Relaxed structures from a DFT study of the coincidence interface of RuAl(110) with Al-terminated α-Al2O3(0001)

They can include metastable forms and reference structures, such as a clean host or a free molecule. Learned potentials proposed many of the starting structures, and made any amorphous part.

A slab (Al90O60Ru50), relaxed in r2SCAN with the first 200 atoms held:
200
Lattice="0 8.4365 0 -11.931 -4.2182 0 0 0 30.3763" pbc="T T F"
Ru -8.375 2.918 4.975
Al -6.882 5.026 5.003
Al -9.864 -3.409 5.003
Ru -11.353 -1.301 4.97
Ru -8.371 -1.3 4.975
Ru -5.391 -1.302 4.974
Al -9.866 0.807 5
Al -6.882 0.809 5.001
Al -3.899 0.808 5.001
Al -0.916 0.809 5.002
Ru -11.355 2.918 4.975
Ru -5.394 2.916 4.972
Ru -2.408 2.918 4.971
Al -3.901 5.025 4.999
Al -0.914 5.026 4.998
Ru -2.407 7.136 4.974
Ru -11.355 -3.414 7.089
Al -9.867 -1.303 7.065
Al -6.883 -1.303 7.063
Al -3.896 -1.303 7.065
Ru -11.354 0.807 7.088
Ru -8.374 0.805 7.087
Ru -5.391 0.806 7.087
Ru -2.407 0.807 7.091
Al -9.862 2.915 7.065
Al -6.883 2.916 7.066
Al -3.906 2.916 7.055
Al -0.908 2.915 7.055
Ru -8.374 5.024 7.09
Ru -5.392 5.026 7.089
Ru -2.408 5.023 7.085
Al -0.92 7.133 7.064
Ru -2.407 2.906 9.144
Al -9.87 -3.416 9.195
Ru -11.355 -1.303 9.165
Ru -8.374 -1.307 9.166
Ru -5.39 -1.307 9.164
Al -9.86 0.803 9.194
Al -6.886 0.804 9.189
Al -3.906 0.801 9.192
Al -0.906 0.8 9.194
Ru -11.357 2.909 9.165
Ru -8.375 2.915 9.171
Ru -5.394 2.915 9.162
Al -6.884 5.021 9.198
Al -3.895 5.022 9.186
Al -0.922 5.02 9.185
Ru -2.407 7.133 9.173
Al -3.875 2.904 11.238
Al -0.945 2.905 11.247
Ru -11.349 -3.402 11.322
Al -9.85 -1.306 11.276
Al -6.877 -1.315 11.259
Al -3.921 -1.306 11.282
Ru -11.363 0.782 11.298
Ru -8.367 0.801 11.321
Ru -5.407 0.817 11.303
Ru -2.403 0.786 11.291
Al -9.884 2.903 11.269
Al -6.891 2.915 11.284
Ru -8.387 5.016 11.321
Ru -5.379 5.002 11.304
Ru -2.408 5.028 11.296
Al -0.886 7.127 11.282
Ru -2.391 7.117 13.349
Al -9.87 -3.432 13.445
Ru -11.36 -1.326 13.366
Ru -8.395 -1.314 13.435
Ru -5.43 -1.315 13.399
Al -9.881 0.802 13.379
Al -6.882 0.793 13.43
Al -3.925 0.775 13.366
Al -0.898 0.775 13.418
Ru -11.332 2.901 13.434
Ru -8.363 2.898 13.428
Ru -5.37 2.903 13.383
Ru -2.425 2.903 13.359
Al -6.875 5.019 13.363
Al -3.894 5.03 13.428
Al -0.901 5.02 13.403
Al -3.868 -1.32 15.371
Al -0.89 2.83 15.399
Ru -9.954 -1.309 15.541
Al -6.941 -1.271 15.546
Ru -11.327 0.768 15.543
Ru -8.437 0.798 15.54
Ru -2.463 0.82 15.45
Ru -6.82 2.934 15.525
Al -3.935 2.92 15.492
Ru -8.284 5.019 15.515
Ru -5.434 5.048 15.546
Al -0.965 7.119 15.48
Ru -5.379 0.747 15.603
Al -9.807 2.921 15.551
Ru -2.353 4.974 15.569
Ru -11.333 -3.509 15.684
Al -7.027 1.419 17.523
Al -3.824 5.372 17.474
Al -9.537 -2.765 17.56
Al -2.234 1.584 17.653
Al -0.996 4.551 17.674
Al -4.668 0.049 17.928
Al -9.559 0.11 17.866
Al -6.982 4.354 17.913
Al -11.807 4.195 18.061
O -1.379 2.877 18.567
O -3.88 6.96 18.626
O -8.785 -1.418 18.743
O -11.205 0.129 18.715
O -6.332 0.168 18.801
O -1.558 0.233 18.826
O -8.549 1.456 18.766
O -3.725 1.49 18.804
O -6.356 2.743 18.767
O -8.71 4.407 18.762
O -10.916 -2.776 18.874
O -11.035 2.829 18.865
O -4.086 4.374 18.881
O -6.273 5.717 18.856
O -1.37 5.802 18.863
Al -7.131 -1.332 19.601
Al -9.424 2.894 19.605
Al -4.703 2.885 19.621
Al -2.316 7.084 19.635
Al -11.836 -1.344 19.66
Al -11.836 1.54 20.002
Al -4.798 5.634 20.066
Al -9.491 -2.763 20.191
Al -7.097 1.457 20.156
Al -2.356 1.41 20.264
O -5.642 -1.343 20.934
O -7.843 -0.061 20.938
O -3.097 -0.085 20.945
O -10.202 1.574 20.937
O -5.431 1.569 20.947
O -8.015 2.876 20.941
O -3.232 2.866 20.948
O -0.664 4.164 20.924
O -3.096 5.82 20.939
O -7.855 -2.63 20.986
O -10.406 -1.334 20.965
O -0.679 1.595 20.956
O -5.477 4.13 20.981
O -10.196 4.172 20.998
O -0.866 7.13 20.969
Al -2.327 4.316 21.738
Al -11.869 -4.155 21.815
Al -4.745 0.04 21.81
Al -9.499 0.083 21.795
Al -7.112 4.284 21.813
Al -7.109 -1.364 22.243
Al -9.496 2.857 22.243
Al -2.33 7.068 22.248
Al -11.882 -1.329 22.26
Al -4.721 2.864 22.255
O -11.146 -2.843 23.127
O -8.739 -1.244 23.142
O -3.969 -1.248 23.138
O -6.205 0.042 23.117
O -10.971 0.058 23.125
O -1.436 0.055 23.124
O -8.75 1.369 23.119
O -3.98 1.361 23.118
O -11.125 2.971 23.144
O -1.579 2.968 23.134
O -8.582 4.255 23.134
O -3.814 4.266 23.11
O -6.371 5.583 23.128
O -1.594 5.582 23.106
O -6.354 2.956 23.151
Al -9.506 -2.753 24.14
Al -11.89 1.466 24.129
Al -7.118 1.464 24.142
Al -2.346 1.463 24.138
Al -4.73 5.677 24.128
Al -11.897 -4.163 24.414
Al -4.731 0.048 24.409
Al -9.506 0.052 24.406
Al -7.122 4.265 24.416
Al -2.349 4.266 24.376
O -5.441 -1.394 25.25
O -3.057 2.828 25.242
O -0.763 4.373 25.249
O -3.213 5.616 25.239
O -0.673 7.045 25.249
O -7.989 -2.817 25.258
O -10.218 -1.389 25.254
O -3.145 0.149 25.266
O -7.916 0.151 25.261
O -10.373 1.404 25.252
O -5.598 1.398 25.254
O -0.831 1.404 25.261
O -7.828 2.824 25.265
O -10.306 4.372 25.264
O -5.53 4.368 25.263
Al -7.134 -1.354 25.355
Al -11.911 -1.348 25.362
Al -9.522 2.868 25.359
Al -4.747 2.864 25.362
Al -2.365 7.08 25.364

A slab (Al90O60Ru50), relaxed in r2SCAN with the first 200 atoms held:
200
Lattice="0 8.4365 0 -11.931 -4.2182 0 0 0 30.3763" pbc="T T F"
Ru -8.375 2.887 4.975
Al -6.884 4.995 4.999
Al -9.868 -3.439 4.999
Ru -11.361 -1.331 4.969
Ru -8.374 -1.332 4.971
Ru -5.392 -1.333 4.972
Al -9.868 0.777 4.999
Al -6.883 0.777 5
Al -3.9 0.776 5.002
Al -0.92 0.778 5.003
Ru -11.359 2.887 4.974
Ru -5.394 2.885 4.976
Ru -2.41 2.887 4.975
Al -3.902 4.996 4.996
Al -0.917 4.995 4.999
Ru -2.407 7.105 4.974
Ru -11.359 -3.444 7.087
Al -9.874 -1.331 7.056
Al -6.883 -1.331 7.058
Al -3.896 -1.332 7.061
Ru -11.358 0.779 7.087
Ru -8.376 0.776 7.085
Ru -5.391 0.777 7.089
Ru -2.409 0.778 7.092
Al -9.863 2.886 7.06
Al -6.885 2.886 7.072
Al -3.905 2.886 7.062
Al -0.913 2.887 7.066
Ru -8.377 4.997 7.086
Ru -5.393 4.997 7.085
Ru -2.41 4.994 7.083
Al -0.922 7.104 7.067
Al -9.878 -3.442 9.19
Ru -11.354 -1.328 9.168
Ru -8.381 -1.332 9.151
Ru -5.389 -1.332 9.155
Al -9.863 0.779 9.187
Al -6.887 0.78 9.189
Al -3.903 0.777 9.198
Al -0.908 0.776 9.2
Ru -11.355 2.883 9.164
Ru -8.382 2.89 9.173
Ru -5.392 2.888 9.171
Ru -2.412 2.881 9.161
Al -6.885 4.994 9.187
Al -3.893 4.996 9.184
Al -0.926 4.995 9.188
Ru -2.411 7.108 9.17
Al -6.892 -1.332 11.232
Ru -11.348 -3.418 11.331
Al -9.841 -1.329 11.276
Al -3.919 -1.326 11.283
Ru -11.357 0.758 11.296
Ru -8.375 0.774 11.307
Ru -5.404 0.768 11.305
Ru -2.402 0.753 11.312
Al -9.883 2.885 11.282
Al -6.887 2.889 11.282
Al -3.893 2.882 11.265
Al -0.947 2.886 11.254
Ru -8.39 5.003 11.293
Ru -5.38 5.006 11.288
Ru -2.414 5.019 11.309
Al -0.877 7.104 11.267
Al -6.884 4.974 13.328
Ru -11.333 -1.348 13.364
Ru -8.353 -1.337 13.429
Ru -5.43 -1.337 13.419
Al -9.873 0.79 13.381
Al -6.898 0.807 13.415
Al -3.927 0.791 13.37
Al -0.903 0.767 13.428
Ru -11.371 2.887 13.437
Ru -8.404 2.893 13.389
Ru -5.373 2.893 13.38
Ru -2.398 2.89 13.382
Al -3.909 4.98 13.427
Al -0.884 4.991 13.396
Ru -2.419 7.081 13.388
Al -9.856 -3.454 13.465
Al -0.842 2.821 15.403
Al -6.882 2.865 15.368
Ru -9.909 -1.32 15.525
Ru -3.909 -1.296 15.462
Ru -11.321 0.757 15.543
Ru -2.473 0.799 15.471
Al -9.826 2.92 15.54
Al -3.921 2.92 15.481
Ru -2.337 4.945 15.543
Ru -8.209 4.999 15.547
Ru -5.477 5.005 15.517
Al -0.991 7.101 15.517
Al -6.908 -1.253 15.569
Ru -8.436 0.801 15.571
Ru -5.394 0.794 15.579
Ru -11.346 -3.519 15.689
Al -3.844 5.453 17.425
Al -7.022 1.359 17.541
Al -9.523 -2.755 17.552
Al -2.204 1.618 17.65
Al -0.98 4.567 17.667
Al -9.539 0.138 17.875
Al -4.629 0.054 17.898
Al -6.991 4.443 17.939
Al -11.791 4.219 18.068
O -1.361 2.908 18.57
O -8.768 -1.392 18.75
O -11.185 0.155 18.715
O -6.353 2.79 18.671
O -3.871 6.989 18.672
O -6.304 0.187 18.807
O -1.542 0.265 18.828
O -8.525 1.476 18.803
O -3.708 1.521 18.778
O -8.699 4.441 18.793
O -4.077 4.423 18.835
O -1.35 5.835 18.844
O -10.901 -2.747 18.872
O -11.013 2.856 18.87
O -6.252 5.774 18.867
Al -7.117 -1.296 19.621
Al -9.408 2.923 19.618
Al -4.695 2.93 19.57
Al -2.292 7.111 19.635
Al -11.816 -1.315 19.66
Al -11.818 1.567 19.997
Al -4.767 5.685 20.047
Al -9.473 -2.732 20.189
Al -7.094 1.485 20.163
Al -2.342 1.443 20.256
O -5.625 -1.306 20.944
O -7.827 -0.029 20.948
O -3.08 -0.048 20.946
O -10.186 1.607 20.945
O -5.421 1.612 20.918
O -7.991 2.912 20.943
O -3.218 2.905 20.924
O -0.645 4.198 20.92
O -3.072 5.849 20.936
O -7.839 -2.593 20.993
O -10.389 -1.303 20.968
O -0.664 1.627 20.956
O -10.181 4.205 21.005
O -5.461 4.166 20.951
O -0.85 7.161 20.965
Al -2.309 4.346 21.73
Al -11.854 -4.122 21.814
Al -9.485 0.115 21.802
Al -4.728 0.082 21.799
Al -7.088 4.321 21.808
Al -7.089 -1.33 22.25
Al -9.48 2.895 22.25
Al -4.703 2.905 22.229
Al -2.315 7.101 22.245
Al -11.864 -1.296 22.259
O -11.13 -2.807 23.129
O -8.722 -1.209 23.147
O -3.951 -1.213 23.136
O -10.953 0.091 23.127
O -6.187 0.082 23.113
O -1.419 0.088 23.12
O -8.733 1.405 23.121
O -3.966 1.4 23.099
O -11.109 3.006 23.147
O -6.334 2.996 23.137
O -1.565 3.004 23.123
O -8.565 4.291 23.135
O -3.798 4.301 23.097
O -6.351 5.617 23.124
O -1.576 5.617 23.104
Al -9.488 -2.717 24.14
Al -11.874 1.502 24.13
Al -7.1 1.5 24.137
Al -2.33 1.5 24.127
Al -4.713 5.713 24.121
Al -11.88 -4.128 24.414
Al -9.489 0.086 24.412
Al -4.716 0.083 24.4
Al -7.104 4.303 24.412
Al -2.331 4.302 24.368
O -5.425 -1.358 25.244
O -5.58 1.435 25.245
O -3.039 2.864 25.23
O -0.747 4.406 25.244
O -3.197 5.651 25.231
O -0.659 7.081 25.248
O -7.971 -2.781 25.258
O -10.201 -1.353 25.258
O -7.898 0.188 25.263
O -3.13 0.188 25.255
O -10.356 1.441 25.253
O -0.816 1.441 25.255
O -7.809 2.86 25.26
Al -4.729 2.901 25.346
O -10.289 4.408 25.266
O -5.512 4.405 25.256
Al -11.894 -1.313 25.362
Al -7.116 -1.317 25.361
Al -9.502 2.904 25.359
Al -2.351 7.117 25.352

A slab (Al90O60Ru50), relaxed in r2SCAN with the first 200 atoms held:
200
Lattice="0 8.4365 0 -11.931 -4.2182 0 0 0 30.3763" pbc="T T F"
Ru -8.353 2.895 4.97
Al -6.863 5.005 4.997
Al -9.843 -3.431 4.997
Ru -11.335 -1.324 4.961
Ru -8.352 -1.322 4.963
Ru -5.37 -1.325 4.964
Al -9.844 0.784 4.996
Al -6.862 0.783 4.995
Al -3.88 0.785 4.995
Al -0.896 0.784 4.993
Ru -11.329 2.895 4.966
Ru -5.376 2.892 4.969
Ru -2.391 2.894 4.961
Al -3.883 5.001 4.993
Al -0.893 5.004 4.991
Ru -2.386 7.112 4.963
Al -9.844 -1.324 7.05
Al -3.875 -1.324 7.047
Al -0.899 2.895 7.04
Ru -11.336 -3.433 7.081
Al -6.865 -1.324 7.051
Ru -11.335 0.785 7.082
Ru -8.354 0.787 7.083
Ru -5.371 0.787 7.083
Ru -2.386 0.786 7.084
Al -9.843 2.894 7.063
Al -6.865 2.895 7.065
Al -3.884 2.895 7.054
Ru -8.354 5.001 7.086
Ru -5.372 5.004 7.083
Ru -2.387 5.004 7.077
Al -0.892 7.112 7.053
Ru -11.346 -1.321 9.14
Ru -8.355 -1.328 9.147
Ru -5.365 -1.328 9.14
Ru -2.385 2.887 9.147
Al -9.85 -3.436 9.187
Al -9.839 0.785 9.189
Al -6.87 0.785 9.188
Al -3.885 0.785 9.185
Al -0.886 0.78 9.189
Ru -11.336 2.89 9.165
Ru -8.356 2.894 9.176
Ru -5.375 2.896 9.165
Al -6.868 5 9.195
Al -3.871 5 9.176
Al -0.905 5.003 9.179
Ru -2.384 7.116 9.153
Al -9.888 -1.322 11.215
Al -6.835 -1.333 11.219
Al -3.877 -1.32 11.247
Ru -11.326 -3.435 11.316
Ru -11.345 0.783 11.291
Ru -8.353 0.753 11.329
Ru -5.384 0.779 11.293
Ru -2.381 0.784 11.284
Al -9.844 2.886 11.287
Al -6.876 2.894 11.287
Al -3.87 2.886 11.252
Al -0.895 2.889 11.252
Ru -8.373 5.026 11.323
Ru -5.356 5.001 11.291
Ru -2.389 5.002 11.29
Al -0.892 7.114 11.275
Ru -2.369 2.896 13.348
Ru -11.275 -1.335 13.4
Ru -8.355 -1.345 13.358
Ru -5.439 -1.328 13.396
Al -9.874 0.815 13.386
Al -6.862 0.824 13.424
Al -3.904 0.78 13.363
Al -0.876 0.781 13.411
Ru -11.354 2.891 13.412
Ru -8.376 2.894 13.436
Ru -5.327 2.893 13.372
Al -6.85 4.955 13.353
Al -3.873 5.006 13.424
Al -0.883 5.005 13.398
Ru -2.409 7.114 13.352
Al -9.865 -3.471 13.473
Ru -7.02 -1.293 15.439
Al -3.901 -1.319 15.39
Ru -2.444 0.796 15.45
Al -0.889 2.835 15.4
Al -6.752 2.883 15.385
Ru -9.689 -1.295 15.506
Ru -11.313 0.711 15.526
Al -9.937 2.918 15.545
Al -3.853 2.929 15.46
Ru -5.446 5.069 15.528
Al -0.919 7.122 15.47
Ru -5.398 0.735 15.621
Ru -8.427 0.899 15.604
Ru -8.202 4.915 15.611
Ru -2.338 5.004 15.57
Ru -11.317 -3.449 15.674
Al -3.844 5.359 17.463
Al -9.569 -2.766 17.569
Al -7.064 1.376 17.573
Al -2.295 1.611 17.65
Al -1.032 4.57 17.675
Al -4.715 0.06 17.946
Al -9.591 0.154 17.89
Al -7.068 4.427 17.97
Al -11.856 4.224 18.052
O -1.435 2.896 18.578
O -3.931 6.973 18.636
O -11.253 0.148 18.71
O -6.418 2.788 18.699
O -8.841 -1.394 18.771
O -6.38 0.185 18.84
O -1.614 0.255 18.823
O -8.593 1.477 18.829
O -3.781 1.514 18.812
O -8.769 4.438 18.828
O -10.971 -2.748 18.877
O -11.09 2.856 18.873
O -4.145 4.398 18.885
O -6.325 5.762 18.884
O -1.422 5.819 18.868
Al -7.193 -1.307 19.635
Al -9.49 2.921 19.637
Al -4.771 2.911 19.614
Al -2.365 7.109 19.635
Al -11.89 -1.322 19.665
Al -11.896 1.566 20.011
Al -4.847 5.67 20.067
Al -9.55 -2.737 20.205
Al -7.178 1.475 20.196
Al -2.415 1.44 20.263
O -3.156 -0.055 20.949
O -5.5 1.605 20.944
O -0.72 4.191 20.929
O -3.151 5.846 20.945
O -7.915 -2.599 21.013
O -10.467 -1.308 20.98
O -5.699 -1.314 20.956
O -7.906 -0.039 20.971
O -10.265 1.602 20.956
O -0.739 1.62 20.964
O -8.07 2.905 20.968
O -3.294 2.894 20.953
O -10.259 4.198 21.02
O -5.541 4.157 20.979
O -0.926 7.157 20.976
Al -2.385 4.341 21.741
Al -9.566 0.108 21.818
Al -4.802 0.072 21.817
Al -0.002 0.091 21.826
Al -7.168 4.316 21.831
Al -7.168 -1.336 22.268
Al -9.558 2.889 22.268
Al -4.78 2.898 22.257
Al -0.012 2.915 22.269
Al -2.392 7.095 22.253
O -11.208 -2.814 23.142
O -4.029 -1.218 23.147
O -11.032 0.084 23.139
O -6.265 0.075 23.13
O -1.498 0.082 23.131
O -8.813 1.398 23.139
O -4.044 1.39 23.119
O -1.642 2.996 23.137
O -3.877 4.297 23.115
O -6.43 5.61 23.144
O -1.654 5.61 23.114
O -8.801 -1.217 23.165
O -11.188 2.999 23.16
O -6.412 2.987 23.163
O -8.644 4.285 23.155
Al -2.407 1.492 24.142
Al -4.791 5.706 24.138
Al -0.022 5.712 24.143
Al -9.568 -2.724 24.158
Al -7.178 1.493 24.157
Al -9.568 0.079 24.427
Al -4.793 0.077 24.416
Al -0.028 0.083 24.426
Al -7.183 4.295 24.434
Al -2.41 4.295 24.379
O -3.118 2.857 25.244
O -3.274 5.644 25.246
O -8.05 -2.787 25.278
O -10.281 -1.36 25.273
O -5.503 -1.364 25.26
O -7.977 0.18 25.28
O -3.207 0.18 25.271
O -10.436 1.433 25.269
O -5.658 1.428 25.265
O -0.895 1.433 25.269
O -7.889 2.853 25.28
O -10.369 4.4 25.28
O -5.59 4.398 25.277
O -0.827 4.4 25.257
O -0.737 7.073 25.26
Al -7.194 -1.325 25.379
Al -9.583 2.897 25.375
Al -4.808 2.894 25.367
Al -0.044 2.898 25.374
Al -2.429 7.11 25.369

A slab (Al90O60Ru50), relaxed in r2SCAN with the first 200 atoms held:
200
Lattice="0 8.4365 0 -11.931 -4.2182 0 0 0 30.3763" pbc="T T F"
Ru -8.405 2.882 4.966
Al -6.912 4.991 4.988
Al -9.897 -3.445 4.992
Ru -11.389 -1.337 4.965
Ru -8.408 -1.337 4.962
Ru -5.418 -1.337 4.962
Al -9.897 0.771 4.996
Al -6.912 0.771 4.994
Al -3.927 0.772 4.996
Al -0.948 0.772 4.995
Ru -11.385 2.881 4.967
Ru -5.42 2.881 4.963
Ru -2.437 2.882 4.968
Al -3.928 4.99 4.989
Al -0.944 4.991 4.992
Ru -2.435 7.1 4.964
Al -6.918 -1.337 7.043
Ru -11.388 -3.448 7.08
Al -9.897 -1.337 7.056
Al -3.921 -1.337 7.05
Ru -11.385 0.773 7.083
Ru -8.403 0.773 7.082
Ru -5.421 0.771 7.082
Ru -2.436 0.773 7.086
Al -9.895 2.881 7.056
Al -6.909 2.882 7.054
Al -3.933 2.881 7.055
Al -0.942 2.881 7.058
Ru -8.405 4.989 7.076
Ru -5.42 4.992 7.076
Ru -2.435 4.988 7.076
Al -0.948 7.099 7.058
Ru -5.424 -1.338 9.137
Al -9.901 -3.445 9.179
Ru -11.384 -1.332 9.163
Ru -8.403 -1.335 9.152
Al -9.889 0.774 9.188
Al -6.912 0.775 9.187
Al -3.935 0.772 9.187
Al -0.937 0.773 9.196
Ru -11.385 2.879 9.159
Ru -8.401 2.883 9.158
Ru -5.422 2.885 9.162
Ru -2.44 2.876 9.155
Al -6.917 4.991 9.174
Al -3.917 4.992 9.172
Al -0.954 4.99 9.187
Ru -2.434 7.105 9.158
Al -6.893 -1.336 11.24
Al -3.969 -1.332 11.238
Al -0.963 2.88 11.249
Ru -11.37 -3.444 11.325
Al -9.886 -1.333 11.269
Ru -11.387 0.77 11.305
Ru -8.397 0.759 11.312
Ru -5.429 0.785 11.298
Ru -2.439 0.754 11.3
Al -9.885 2.879 11.254
Al -6.931 2.883 11.279
Al -3.914 2.88 11.262
Ru -8.414 5.007 11.285
Ru -5.411 4.98 11.264
Ru -2.442 5.014 11.307
Al -0.916 7.103 11.271
Al -6.903 4.982 13.321
Al -9.868 -3.442 13.449
Ru -11.36 -1.351 13.386
Ru -8.393 -1.339 13.403
Ru -5.44 -1.335 13.368
Al -9.9 0.78 13.378
Al -6.912 0.791 13.436
Al -3.95 0.78 13.394
Al -0.927 0.788 13.389
Ru -8.446 2.891 13.4
Ru -5.406 2.886 13.357
Ru -2.434 2.893 13.383
Al -3.956 4.987 13.424
Al -0.918 4.976 13.393
Ru -2.431 7.087 13.35
Ru -11.388 2.892 13.465
Al -3.935 -1.325 15.386
Al -6.866 2.84 15.365
Al -0.898 2.839 15.409
Ru -9.897 -1.315 15.532
Al -6.966 -1.242 15.518
Ru -11.371 0.751 15.533
Ru -2.418 0.78 15.471
Al -3.968 2.904 15.458
Ru -5.521 5.024 15.549
Ru -1.029 7.091 15.479
Ru -11.363 -3.491 15.64
Ru -5.401 0.748 15.634
Ru -8.484 0.821 15.574
Al -9.89 2.922 15.585
Ru -8.223 4.976 15.551
Ru -2.387 4.981 15.576
Al -9.615 -2.79 17.545
Al -3.928 5.337 17.465
Al -7.113 1.337 17.554
Al -2.367 1.613 17.659
Al -1.071 4.549 17.678
Al -9.639 0.107 17.874
Al -4.777 0.041 17.953
Al -7.093 4.418 17.957
Al 0.001 8.385 18.025
O -1.483 2.885 18.57
O -3.981 6.95 18.63
O -11.301 0.124 18.707
O -6.467 2.761 18.693
O -11.026 -2.785 18.844
O -8.882 -1.428 18.762
O -6.435 0.16 18.849
O -1.67 0.236 18.812
O -8.645 1.446 18.813
O -3.831 1.495 18.82
O -8.813 4.409 18.799
O -11.138 2.828 18.865
O -4.189 4.372 18.891
O -6.365 5.741 18.9
O -1.47 5.8 18.858
Al -7.242 -1.333 19.644
Al -9.534 2.893 19.621
Al -4.827 2.889 19.616
Al -2.416 7.086 19.627
Al -0.004 2.863 19.652
Al -0.01 5.757 20.006
Al -4.894 5.644 20.077
Al -9.595 -2.767 20.183
Al -7.226 1.448 20.181
Al -2.468 1.413 20.27
O -3.207 -0.082 20.949
O -5.55 1.581 20.944
O -0.767 4.164 20.923
O -3.198 5.822 20.943
O -7.965 -2.627 21.008
O -10.515 -1.34 20.964
O -5.745 -1.339 20.964
O -7.956 -0.065 20.968
O -10.311 1.575 20.95
O -0.787 1.593 20.955
O -8.118 2.879 20.957
O -3.342 2.869 20.955
O -5.589 4.131 20.981
O -10.305 4.173 21.005
O -0.975 7.133 20.967
Al -2.431 4.316 21.739
Al -4.852 0.049 21.819
Al -9.614 0.079 21.81
Al -0.046 0.065 21.815
Al -7.219 4.288 21.827
Al -2.439 7.07 22.249
Al -7.216 -1.362 22.268
Al -9.604 2.861 22.256
Al -4.828 2.873 22.257
Al -0.059 2.888 22.258
O -11.255 -2.84 23.132
O -4.074 -1.243 23.15
O -6.313 0.049 23.132
O -11.079 0.056 23.13
O -1.546 0.058 23.124
O -8.859 1.372 23.133
O -4.092 1.366 23.117
O -11.235 2.974 23.149
O -1.688 2.971 23.133
O -8.692 4.258 23.148
O -3.924 4.273 23.114
O -6.478 5.585 23.143
O -1.701 5.585 23.108
O -8.85 -1.243 23.159
O -6.461 2.962 23.161
Al -9.615 -2.75 24.149
Al -2.455 1.467 24.138
Al -4.838 5.681 24.137
Al -0.069 5.687 24.134
Al -7.227 1.468 24.154
Al -9.615 0.053 24.421
Al -4.841 0.051 24.419
Al -0.075 0.058 24.416
Al -7.23 4.269 24.431
Al -2.458 4.271 24.377
O -3.164 2.832 25.241
O -3.32 5.619 25.244
O -8.098 -2.813 25.272
O -10.329 -1.386 25.265
O -5.55 -1.39 25.262
O -8.025 0.154 25.276
O -3.254 0.157 25.27
O -10.484 1.407 25.259
O -5.705 1.403 25.265
O -0.941 1.407 25.262
O -7.937 2.827 25.277
O -10.417 4.375 25.271
O -5.637 4.373 25.275
O -0.873 4.376 25.25
O -0.784 7.049 25.251
Al -7.242 -1.351 25.376
Al -9.631 2.871 25.367
Al -4.854 2.869 25.369
Al -0.091 2.873 25.364
Al -2.475 7.085 25.361
